Relaxed point defects in Os2Al2Si (I4/mmm)

Each is one defect in a periodic cell, named by the atoms that it adds and removes. Nearby atoms may have rearranged, and its site needn't be the most stable one. Unless it was free, the lattice is the bulk crystal's, which may come from another functional.

One interstitial H atom (Al18HOs18Si9), relaxed in r2SCAN with the lattice free:
46
Lattice="-9.1835 -0.0009 -0.0001 -0.0009 -9.1835 -0.0001 -4.5921 -4.5921 7.1415" pbc="T T T"
Si -3.079 -6.121 0.07
Os -7.668 -1.527 1.321
Os -7.669 -7.664 1.444
Os -4.607 -7.649 1.434
Os -1.548 -7.648 1.433
Os -7.669 -4.571 1.442
Os -4.606 -4.59 1.433
Os -1.55 -4.592 1.432
Os -4.621 -1.528 1.444
Os -1.528 -1.528 1.443
Al -9.219 -9.158 2.782
Al -6.121 -9.163 2.779
Al -3.076 -9.181 2.776
Al -9.199 -6.119 2.777
Al -6.139 -6.118 2.776
Al -3.077 -6.119 2.794
Al -9.229 -3.089 2.785
Al -6.115 -3.077 2.782
Al -3.076 -3.057 2.777
H -7.812 -10.854 2.968
Al -10.725 -10.711 4.338
Al -4.612 -10.71 4.337
Al -7.668 -7.654 4.337
Al -10.735 -7.644 4.337
Al -4.602 -7.644 4.335
Al -10.737 -4.596 4.34
Al -7.668 -4.583 4.338
Al -4.601 -4.594 4.337
Al -7.659 -10.701 4.618
Os -12.259 -6.119 5.644
Os -9.217 -12.259 5.695
Os -6.119 -12.26 5.696
Os -12.261 -12.238 5.686
Os -12.26 -9.185 5.686
Os -9.218 -9.161 5.696
Os -6.116 -9.158 5.697
Os -9.195 -6.119 5.686
Os -6.142 -6.118 5.686
Si -10.741 -10.711 7.131
Si -4.595 -10.711 7.132
Si -10.718 -7.658 7.116
Si -4.618 -7.66 7.117
Si -7.669 -7.638 7.132
Si -10.72 -4.579 7.116
Si -7.668 -4.6 7.131
Si -4.615 -4.577 7.116
